Relaxed structures from a DFT study of hexafluorobutadiene adsorbed on hydroxylated rutile SnO2(110), with 4.7 terminal OH and 4.7 bridging OH per nm²

They can include metastable forms and reference structures, such as a clean host or a free molecule. Learned potentials proposed many of the starting structures, and made any amorphous part.

A slab (C4F6H24O108Sn48), relaxed in r2SCAN+rVV10 with the first 90 atoms held:
190
Lattice="11.7086 0 0 4.0184 10.9974 0 0 0 36" pbc="T T F"
H 0.828 0.143 5.003
H 3.453 1.976 5.006
H 6.062 3.806 5
H 8.692 5.643 5.003
H 11.317 7.475 5.007
H 13.927 9.304 5.001
O 2.922 1.295 5.444
O 5.537 3.125 5.444
O 8.164 4.962 5.444
O 10.786 6.794 5.445
O 13.402 8.622 5.445
O 4.319 10.459 5.444
H 6.565 1.755 5.693
H 9.187 3.588 5.692
H 11.807 5.422 5.694
H 2.718 7.256 5.695
H 5.341 9.089 5.694
H 7.963 10.921 5.693
O 7.095 1.01 6.107
O 9.716 2.843 6.107
O 12.337 4.676 6.109
O 3.249 6.51 6.108
O 5.871 8.343 6.108
O 8.492 10.176 6.108
O 9.669 0.12 7.24
O 12.29 1.953 7.241
O 3.202 3.786 7.242
O 5.824 5.619 7.24
O 8.445 7.452 7.241
O 11.066 9.284 7.242
Sn 2.659 1.777 7.392
Sn 5.279 3.61 7.392
Sn 7.901 5.443 7.391
Sn 10.522 7.275 7.392
Sn 13.143 9.109 7.392
Sn 4.056 10.942 7.392
Sn 8.5 1.793 7.465
Sn 11.122 3.626 7.466
Sn 2.034 5.459 7.466
Sn 4.655 7.292 7.465
Sn 7.277 9.125 7.465
Sn 9.898 10.958 7.466
O 4.719 1.633 7.638
O 7.339 3.466 7.635
O 9.961 5.299 7.638
O 12.582 7.132 7.638
O 3.494 8.965 7.635
O 6.116 10.798 7.637
O 7.262 0.776 8.745
O 9.883 2.609 8.745
O 12.504 4.442 8.746
O 3.417 6.274 8.745
O 6.038 8.107 8.745
O 8.659 9.94 8.746
O 11.658 0.071 9.449
O 2.571 1.904 9.449
O 5.192 3.738 9.449
O 7.813 5.571 9.449
O 10.434 7.403 9.45
O 13.056 9.236 9.45
Sn 1.314 0.911 10.747
O 5.114 1.058 10.712
Sn 3.936 2.744 10.747
O 7.735 2.891 10.712
Sn 6.556 4.577 10.747
O 10.356 4.724 10.713
Sn 9.178 6.41 10.747
O 12.977 6.557 10.713
Sn 11.799 8.243 10.747
O 3.89 8.39 10.713
Sn 14.42 10.076 10.748
O 6.511 10.223 10.714
Sn 7.173 0.904 10.802
Sn 9.794 2.737 10.802
Sn 12.415 4.57 10.802
Sn 3.328 6.403 10.802
Sn 5.949 8.236 10.802
Sn 8.57 10.069 10.803
O 9.226 0.759 10.857
O 11.847 2.592 10.857
O 2.76 4.425 10.857
O 5.381 6.258 10.858
O 8.002 8.091 10.858
O 10.623 9.924 10.857
O 2.657 1.782 12.054
O 5.278 3.615 12.054
O 7.899 5.448 12.054
O 10.52 7.28 12.055
O 13.141 9.114 12.055
O 4.054 10.947 12.054
O 7.132 0.965 12.859
O 9.749 2.793 12.862
O 12.379 4.619 12.853
O 3.307 6.464 12.863
O 5.914 8.285 12.875
O 8.52 10.119 12.864
Sn 5.845 0.005 14.141
Sn 11.702 -0.001 14.098
O 9.647 0.159 14.12
Sn 2.612 1.842 14.086
O 12.256 1.988 14.125
Sn 5.241 3.67 14.104
Sn 11.082 3.67 14.146
O 3.189 3.828 14.13
Sn 2.014 5.514 14.128
Sn 7.861 5.507 14.094
O 5.802 5.649 14.146
Sn 10.482 7.341 14.095
O 8.424 7.489 14.138
Sn 13.102 9.172 14.099
O 11.048 9.326 14.12
O 4.673 1.695 14.227
Sn 8.473 1.84 14.151
O 7.293 3.521 14.231
O 9.917 5.356 14.207
O 12.541 7.19 14.21
Sn 4.633 7.341 14.181
O 3.446 9.018 14.224
Sn 7.238 9.168 14.185
O 6.064 10.857 14.219
O 12.432 4.557 15.444
O 7.2 0.888 15.477
O 9.787 2.727 15.518
O 3.329 6.386 15.503
O 5.949 8.209 15.529
O 8.596 10.062 15.481
O 11.631 0.058 16.205
O 2.545 1.928 16.167
O 7.843 5.544 16.192
O 10.47 7.391 16.19
O 13.06 9.239 16.21
O 5.207 3.732 16.254
Sn 1.298 0.927 17.425
O 5.109 1.132 17.443
Sn 3.886 2.749 17.437
Sn 12.395 4.6 17.443
Sn 9.169 6.46 17.444
O 6.474 10.276 17.365
Sn 7.152 0.914 17.494
Sn 6.561 4.631 17.461
O 10.352 4.784 17.47
Sn 3.317 6.417 17.543
O 12.951 6.579 17.539
Sn 11.784 8.27 17.467
Sn 8.532 10.115 17.517
Sn 14.395 10.094 17.482
Sn 9.766 2.79 17.564
O 2.72 4.414 17.642
O 8.022 8.116 17.594
Sn 5.94 8.282 17.602
O 3.842 8.411 17.604
O 10.613 9.938 17.622
O 11.855 2.615 17.657
O 7.666 2.907 17.655
O 5.372 6.264 17.664
O 9.203 0.787 17.755
O 2.673 1.722 18.835
O 7.924 5.465 18.851
O 10.501 7.323 18.867
O 13.089 9.177 18.878
O 4.063 10.963 18.87
O 5.191 3.721 18.961
H 3.192 1 19.27
H 8.418 4.791 19.359
H 10.959 6.663 19.413
H 11.356 0.574 19.506
H 13.547 8.608 19.517
O 8.424 10.531 19.515
O 9.833 3.207 19.596
O 3.012 6.248 19.614
O 6.116 8.48 19.576
O 6.796 0.776 19.687
O 12.015 4.756 19.657
H 5.985 0.192 19.787
H 11.311 4.079 19.879
H 5.323 8.888 19.941
H 7.923 9.819 19.949
H 6.518 1.622 20.077
H 9.434 2.534 20.158
H 12.79 4.678 20.234
C 4.943 3.913 20.266
F 3.619 3.781 20.52
C 3.454 6.711 20.734
F 3.419 8.128 20.764
C 5.479 5.164 20.925
F 5.528 2.853 20.982
C 4.846 6.309 21.185
F 6.718 5 21.404
F 2.573 6.371 21.76
F 5.444 7.187 21.979

A slab (C4F6H24O108Sn48), relaxed in r2SCAN+rVV10 with the first 90 atoms held:
190
Lattice="11.7086 0 0 4.0184 10.9974 0 0 0 36" pbc="T T F"
H 0.828 0.143 5.003
H 3.453 1.976 5.006
H 6.062 3.806 5
H 8.692 5.643 5.003
H 11.317 7.475 5.007
H 13.927 9.304 5.001
O 2.922 1.295 5.444
O 5.537 3.125 5.444
O 8.164 4.962 5.444
O 10.786 6.794 5.445
O 13.402 8.622 5.445
O 4.319 10.459 5.444
H 6.565 1.755 5.693
H 9.187 3.588 5.692
H 11.807 5.422 5.694
H 2.718 7.256 5.695
H 5.341 9.089 5.694
H 7.963 10.921 5.693
O 7.095 1.01 6.107
O 9.716 2.843 6.107
O 12.337 4.676 6.109
O 3.249 6.51 6.108
O 5.871 8.343 6.108
O 8.492 10.176 6.108
O 9.669 0.12 7.24
O 12.29 1.953 7.241
O 3.202 3.786 7.242
O 5.824 5.619 7.24
O 8.445 7.452 7.241
O 11.066 9.284 7.242
Sn 2.659 1.777 7.392
Sn 5.279 3.61 7.392
Sn 7.901 5.443 7.391
Sn 10.522 7.275 7.392
Sn 13.143 9.109 7.392
Sn 4.056 10.942 7.392
Sn 8.5 1.793 7.465
Sn 11.122 3.626 7.466
Sn 2.034 5.459 7.466
Sn 4.655 7.292 7.465
Sn 7.277 9.125 7.465
Sn 9.898 10.958 7.466
O 4.719 1.633 7.638
O 7.339 3.466 7.635
O 9.961 5.299 7.638
O 12.582 7.132 7.638
O 3.494 8.965 7.635
O 6.116 10.798 7.637
O 7.262 0.776 8.745
O 9.883 2.609 8.745
O 12.504 4.442 8.746
O 3.417 6.274 8.745
O 6.038 8.107 8.745
O 8.659 9.94 8.746
O 11.658 0.071 9.449
O 2.571 1.904 9.449
O 5.192 3.738 9.449
O 7.813 5.571 9.449
O 10.434 7.403 9.45
O 13.056 9.236 9.45
Sn 1.314 0.911 10.747
O 5.114 1.058 10.712
Sn 3.936 2.744 10.747
O 7.735 2.891 10.712
Sn 6.556 4.577 10.747
O 10.356 4.724 10.713
Sn 9.178 6.41 10.747
O 12.977 6.557 10.713
Sn 11.799 8.243 10.747
O 3.89 8.39 10.713
Sn 14.42 10.076 10.748
O 6.511 10.223 10.714
Sn 7.173 0.904 10.802
Sn 9.794 2.737 10.802
Sn 12.415 4.57 10.802
Sn 3.328 6.403 10.802
Sn 5.949 8.236 10.802
Sn 8.57 10.069 10.803
O 9.226 0.759 10.857
O 11.847 2.592 10.857
O 2.76 4.425 10.857
O 5.381 6.258 10.858
O 8.002 8.091 10.858
O 10.623 9.924 10.857
O 2.657 1.782 12.054
O 5.278 3.615 12.054
O 7.899 5.448 12.054
O 10.52 7.28 12.055
O 13.141 9.114 12.055
O 4.054 10.947 12.054
O 7.128 0.968 12.855
O 9.743 2.803 12.855
O 12.37 4.638 12.852
O 3.297 6.474 12.86
O 5.91 8.295 12.87
O 8.518 10.122 12.862
Sn 5.838 0.004 14.134
Sn 11.703 0.013 14.101
O 9.644 0.168 14.101
Sn 2.61 1.847 14.102
Sn 8.473 1.848 14.146
O 12.262 1.999 14.09
Sn 5.23 3.675 14.099
Sn 11.082 3.671 14.13
O 3.175 3.828 14.095
Sn 7.858 5.508 14.098
Sn 13.719 5.516 14.13
O 5.801 5.655 14.13
Sn 10.48 7.341 14.102
O 8.428 7.49 14.131
Sn 13.098 9.18 14.097
O 11.039 9.322 14.109
O 4.665 1.691 14.229
O 7.288 3.523 14.229
O 9.918 5.358 14.224
O 12.535 7.192 14.229
Sn 4.625 7.343 14.178
O 3.446 9.029 14.229
Sn 7.246 9.174 14.175
O 6.069 10.862 14.234
O 7.191 0.873 15.449
O 9.81 2.741 15.508
O 12.426 4.536 15.451
O 3.329 6.352 15.498
O 5.996 8.181 15.489
O 8.617 10.042 15.505
O 11.611 0.166 16.189
O 2.523 1.984 16.206
O 5.152 3.755 16.202
O 7.845 5.54 16.204
O 10.437 7.401 16.229
O 13.015 9.284 16.188
O 3.84 8.452 17.29
O 6.472 10.284 17.329
Sn 7.146 0.941 17.446
Sn 6.51 4.623 17.44
Sn 12.395 4.593 17.44
Sn 14.405 10.116 17.447
Sn 1.291 0.945 17.471
O 5.114 1.138 17.475
Sn 3.893 2.788 17.488
O 7.69 2.938 17.497
Sn 3.287 6.478 17.547
Sn 9.141 6.455 17.475
O 12.893 6.575 17.486
Sn 5.899 8.308 17.526
Sn 11.787 8.296 17.466
Sn 9.756 2.778 17.559
O 10.336 4.776 17.633
Sn 8.521 10.141 17.556
O 9.191 0.779 17.659
O 5.357 6.292 17.659
O 7.989 8.125 17.72
O 11.828 2.639 17.785
O 2.713 4.461 17.771
O 10.616 9.968 17.763
O 4.083 10.905 18.842
O 2.687 1.736 18.867
O 5.247 3.677 18.873
O 7.844 5.484 18.86
O 10.536 7.283 18.943
O 13.174 9.091 18.854
H 3.207 1.005 19.3
H 13.713 8.372 19.285
H 4.609 10.174 19.27
H 5.71 3.019 19.417
H 7.405 6.078 19.485
O 3.184 7.055 19.503
H 10.102 7.929 19.52
O 5.659 8.695 19.503
O 8.271 10.489 19.544
O 7.059 1.334 19.651
O 9.352 2.629 19.663
O 12.219 5.062 19.791
H 4.967 8.092 19.83
H 7.947 1.742 19.874
H 11.594 5.813 19.887
H 7.606 9.872 19.885
H 2.978 6.324 20.096
H 6.889 0.564 20.211
C 9.832 3.096 20.788
F 9.88 4.474 20.827
C 12.687 4.591 21.002
F 2.332 4.699 20.998
C 11.179 2.542 21.195
C 12.362 3.145 21.288
F 11.103 1.25 21.497
F 1.7 2.438 21.715
F 8.962 2.754 21.812
F 12.238 5.421 21.973

A slab (C4F6H24O108Sn48), relaxed in r2SCAN+rVV10 with the first 90 atoms held:
190
Lattice="11.7086 0 0 4.0184 10.9974 0 0 0 36" pbc="T T F"
H 0.828 0.143 5.003
H 3.453 1.976 5.006
H 6.062 3.806 5
H 8.692 5.643 5.003
H 11.317 7.475 5.007
H 13.927 9.304 5.001
O 2.922 1.295 5.444
O 5.537 3.125 5.444
O 8.164 4.962 5.444
O 10.786 6.794 5.445
O 13.402 8.622 5.445
O 4.319 10.459 5.444
H 6.565 1.755 5.693
H 9.187 3.588 5.692
H 11.807 5.422 5.694
H 2.718 7.256 5.695
H 5.341 9.089 5.694
H 7.963 10.921 5.693
O 7.095 1.01 6.107
O 9.716 2.843 6.107
O 12.337 4.676 6.109
O 3.249 6.51 6.108
O 5.871 8.343 6.108
O 8.492 10.176 6.108
O 9.669 0.12 7.24
O 12.29 1.953 7.241
O 3.202 3.786 7.242
O 5.824 5.619 7.24
O 8.445 7.452 7.241
O 11.066 9.284 7.242
Sn 2.659 1.777 7.392
Sn 5.279 3.61 7.392
Sn 7.901 5.443 7.391
Sn 10.522 7.275 7.392
Sn 13.143 9.109 7.392
Sn 4.056 10.942 7.392
Sn 8.5 1.793 7.465
Sn 11.122 3.626 7.466
Sn 2.034 5.459 7.466
Sn 4.655 7.292 7.465
Sn 7.277 9.125 7.465
Sn 9.898 10.958 7.466
O 4.719 1.633 7.638
O 7.339 3.466 7.635
O 9.961 5.299 7.638
O 12.582 7.132 7.638
O 3.494 8.965 7.635
O 6.116 10.798 7.637
O 7.262 0.776 8.745
O 9.883 2.609 8.745
O 12.504 4.442 8.746
O 3.417 6.274 8.745
O 6.038 8.107 8.745
O 8.659 9.94 8.746
O 11.658 0.071 9.449
O 2.571 1.904 9.449
O 5.192 3.738 9.449
O 7.813 5.571 9.449
O 10.434 7.403 9.45
O 13.056 9.236 9.45
Sn 1.314 0.911 10.747
O 5.114 1.058 10.712
Sn 3.936 2.744 10.747
O 7.735 2.891 10.712
Sn 6.556 4.577 10.747
O 10.356 4.724 10.713
Sn 9.178 6.41 10.747
O 12.977 6.557 10.713
Sn 11.799 8.243 10.747
O 3.89 8.39 10.713
Sn 14.42 10.076 10.748
O 6.511 10.223 10.714
Sn 7.173 0.904 10.802
Sn 9.794 2.737 10.802
Sn 12.415 4.57 10.802
Sn 3.328 6.403 10.802
Sn 5.949 8.236 10.802
Sn 8.57 10.069 10.803
O 9.226 0.759 10.857
O 11.847 2.592 10.857
O 2.76 4.425 10.857
O 5.381 6.258 10.858
O 8.002 8.091 10.858
O 10.623 9.924 10.857
O 2.657 1.782 12.054
O 5.278 3.615 12.054
O 7.899 5.448 12.054
O 10.52 7.28 12.055
O 13.141 9.114 12.055
O 4.054 10.947 12.054
O 7.122 0.969 12.852
O 9.752 2.806 12.85
O 12.386 4.641 12.863
O 3.283 6.464 12.871
O 5.89 8.295 12.861
O 8.519 10.137 12.853
Sn 5.849 0.016 14.138
Sn 11.695 0.012 14.096
O 9.638 0.166 14.091
Sn 2.612 1.847 14.091
Sn 8.46 1.84 14.12
O 12.262 1.994 14.103
Sn 5.236 3.682 14.101
Sn 11.101 3.686 14.129
O 3.18 3.828 14.122
Sn 7.857 5.511 14.107
O 5.805 5.661 14.121
Sn 10.473 7.347 14.105
O 8.417 7.491 14.103
Sn 7.232 9.168 14.133
Sn 13.095 9.176 14.103
O 11.038 9.333 14.1
O 4.671 1.694 14.223
O 7.295 3.526 14.222
O 9.913 5.36 14.234
Sn 13.71 5.513 14.187
O 12.527 7.196 14.235
Sn 4.62 7.341 14.178
O 3.443 9.03 14.233
O 6.062 10.86 14.237
O 9.801 2.705 15.44
O 8.603 10.028 15.441
O 7.191 0.905 15.502
O 12.408 4.523 15.508
O 3.363 6.359 15.496
O 5.995 8.207 15.498
O 11.599 0.139 16.201
O 2.553 1.944 16.183
O 5.222 3.731 16.205
O 7.813 5.576 16.228
O 10.386 7.449 16.21
O 12.995 9.322 16.194
O 12.92 6.604 17.319
O 3.855 8.458 17.321
Sn 1.297 0.947 17.423
Sn 9.776 2.747 17.422
Sn 3.899 2.804 17.449
Sn 8.548 10.098 17.435
O 6.517 10.295 17.425
Sn 7.13 0.948 17.546
O 5.062 1.096 17.465
Sn 6.518 4.636 17.494
O 10.269 4.718 17.55
Sn 3.277 6.476 17.544
Sn 9.157 6.452 17.497
Sn 11.783 8.273 17.47
Sn 14.392 10.097 17.469
O 7.73 2.939 17.649
Sn 12.38 4.627 17.567
Sn 5.909 8.295 17.553
O 11.806 2.601 17.729
O 2.745 4.463 17.655
O 5.354 6.299 17.693
O 7.997 8.142 17.748
O 10.594 9.951 17.734
O 9.204 0.789 17.788
O 2.616 1.826 18.846
O 13.184 9.07 18.849
O 5.232 3.644 18.865
O 7.835 5.538 18.899
O 10.558 7.242 18.875
O 4.139 10.913 18.886
H 11.08 6.525 19.32
H 13.716 8.322 19.265
H 4.673 10.123 19.256
H 3.071 1.161 19.389
H 5.684 2.957 19.387
H 8.235 4.934 19.54
O 12.271 5.117 19.536
O 3.012 6.955 19.498
O 5.606 8.79 19.511
O 8.383 10.515 19.648
O 6.54 1.116 19.665
F 9.707 2.759 19.868
H 2.431 6.288 19.897
H 5.033 8.124 19.921
H 9.229 10.957 19.912
H 11.746 1.108 20.077
H 12.103 4.351 20.097
H 8.197 9.754 20.216
O 11.623 1.875 20.707
C 7.116 1.329 20.829
C 10.341 2.021 20.971
F 7.445 2.654 21.005
C 8.3 0.448 21.129
C 9.601 0.72 21.169
F 11.93 10.188 21.329
F 14.457 10.708 21.439
F 6.189 1.071 21.829
F 10.188 2.872 21.993

A slab (H24O108Sn48), relaxed in r2SCAN+rVV10 with the first 90 atoms held:
180
Lattice="11.7086 0 0 4.0184 10.9974 0 0 0 32" pbc="T T F"
H 0.828 0.143 5.003
H 3.453 1.976 5.006
H 6.062 3.806 5
H 8.692 5.643 5.003
H 11.317 7.475 5.007
H 13.927 9.304 5.001
O 2.922 1.295 5.444
O 5.537 3.125 5.444
O 8.164 4.962 5.444
O 10.786 6.794 5.445
O 13.402 8.622 5.445
O 4.319 10.459 5.444
H 6.565 1.755 5.693
H 9.187 3.588 5.692
H 11.807 5.422 5.694
H 2.718 7.256 5.695
H 5.341 9.089 5.694
H 7.963 10.921 5.693
O 7.095 1.01 6.107
O 9.716 2.843 6.107
O 12.337 4.676 6.109
O 3.249 6.51 6.108
O 5.871 8.343 6.108
O 8.492 10.176 6.108
O 9.669 0.12 7.24
O 12.29 1.953 7.241
O 3.202 3.786 7.242
O 5.824 5.619 7.24
O 8.445 7.452 7.241
O 11.066 9.284 7.242
Sn 2.659 1.777 7.392
Sn 5.279 3.61 7.392
Sn 7.901 5.443 7.391
Sn 10.522 7.275 7.392
Sn 13.143 9.109 7.392
Sn 4.056 10.942 7.392
Sn 8.5 1.793 7.465
Sn 11.122 3.626 7.466
Sn 2.034 5.459 7.466
Sn 4.655 7.292 7.465
Sn 7.277 9.125 7.465
Sn 9.898 10.958 7.466
O 4.719 1.633 7.638
O 7.339 3.466 7.635
O 9.961 5.299 7.638
O 12.582 7.132 7.638
O 3.494 8.965 7.635
O 6.116 10.798 7.637
O 7.262 0.776 8.745
O 9.883 2.609 8.745
O 12.504 4.442 8.746
O 3.417 6.274 8.745
O 6.038 8.107 8.745
O 8.659 9.94 8.746
O 11.658 0.071 9.449
O 2.571 1.904 9.449
O 5.192 3.738 9.449
O 7.813 5.571 9.449
O 10.434 7.403 9.45
O 13.056 9.236 9.45
Sn 1.314 0.911 10.747
O 5.114 1.058 10.712
Sn 3.936 2.744 10.747
O 7.735 2.891 10.712
Sn 6.556 4.577 10.747
O 10.356 4.724 10.713
Sn 9.178 6.41 10.747
O 12.977 6.557 10.713
Sn 11.799 8.243 10.747
O 3.89 8.39 10.713
Sn 14.42 10.076 10.748
O 6.511 10.223 10.714
Sn 7.173 0.904 10.802
Sn 9.794 2.737 10.802
Sn 12.415 4.57 10.802
Sn 3.328 6.403 10.802
Sn 5.949 8.236 10.802
Sn 8.57 10.069 10.803
O 9.226 0.759 10.857
O 11.847 2.592 10.857
O 2.76 4.425 10.857
O 5.381 6.258 10.858
O 8.002 8.091 10.858
O 10.623 9.924 10.857
O 2.657 1.782 12.054
O 5.278 3.615 12.054
O 7.899 5.448 12.054
O 10.52 7.28 12.055
O 13.141 9.114 12.055
O 4.054 10.947 12.054
O 7.125 0.975 12.836
O 9.754 2.814 12.846
O 12.36 4.633 12.844
O 3.285 6.476 12.841
O 8.506 10.129 12.846
O 5.909 8.314 12.852
O 9.648 0.171 14.034
O 3.171 3.835 14.033
O 5.8 5.668 14.032
O 11.034 9.332 14.031
Sn 5.836 0.01 14.126
Sn 11.694 0.009 14.117
Sn 8.473 1.848 14.131
Sn 2.611 1.856 14.106
O 12.261 1.99 14.08
Sn 5.229 3.688 14.099
Sn 7.847 5.512 14.113
Sn 13.707 5.514 14.131
Sn 4.632 7.35 14.144
Sn 10.476 7.353 14.108
O 8.418 7.491 14.079
Sn 13.091 9.186 14.098
O 4.668 1.698 14.169
O 7.292 3.526 14.177
Sn 11.087 3.677 14.158
O 9.908 5.363 14.208
O 12.533 7.195 14.166
O 3.445 9.026 14.182
Sn 7.237 9.171 14.177
O 6.062 10.865 14.215
O 7.214 0.852 15.414
O 12.455 4.521 15.441
O 3.365 6.363 15.427
O 8.603 10.034 15.442
O 9.823 2.684 15.459
O 5.964 8.192 15.481
O 5.144 3.815 16.132
O 13.01 9.313 16.13
O 11.59 0.093 16.197
O 2.547 1.995 16.168
O 7.743 5.598 16.182
O 10.431 7.475 16.166
O 5.068 1.114 17.238
O 12.941 6.615 17.242
O 7.689 2.931 17.326
O 10.314 4.787 17.302
O 6.447 10.286 17.318
Sn 1.286 0.969 17.405
Sn 7.114 0.968 17.435
Sn 9.147 6.463 17.404
O 3.859 8.441 17.394
Sn 3.936 2.819 17.479
Sn 9.746 2.808 17.513
Sn 6.484 4.596 17.501
Sn 12.372 4.651 17.488
Sn 3.281 6.473 17.453
Sn 11.798 8.319 17.482
Sn 8.518 10.143 17.495
Sn 14.337 10.088 17.505
O 8.011 8.143 17.561
Sn 5.917 8.302 17.568
O 9.159 0.81 17.715
O 11.83 2.651 17.655
O 2.734 4.491 17.663
O 5.318 6.291 17.699
O 10.593 9.993 17.658
O 2.662 1.751 18.798
O 5.332 3.513 18.775
O 7.931 5.441 18.805
O 10.525 7.255 18.794
O 13.178 9.033 18.777
O 4.047 10.99 18.792
H 3.186 1.011 19.212
H 8.458 4.726 19.243
H 11.047 6.532 19.228
H 6.083 2.31 19.337
H 13.983 7.753 19.402
O 6.624 1.425 19.504
O 9.565 3.247 19.486
O 12.212 5.175 19.459
O 2.765 6.863 19.527
O 6.005 8.575 19.538
O 8.323 10.642 19.457
H 11.425 0.48 19.562
H 5.962 0.761 19.794
H 13.771 6.212 19.761
H 9.027 2.584 19.936
H 7.792 9.96 19.899
H 11.773 4.488 19.977
H 5.838 7.75 20.005
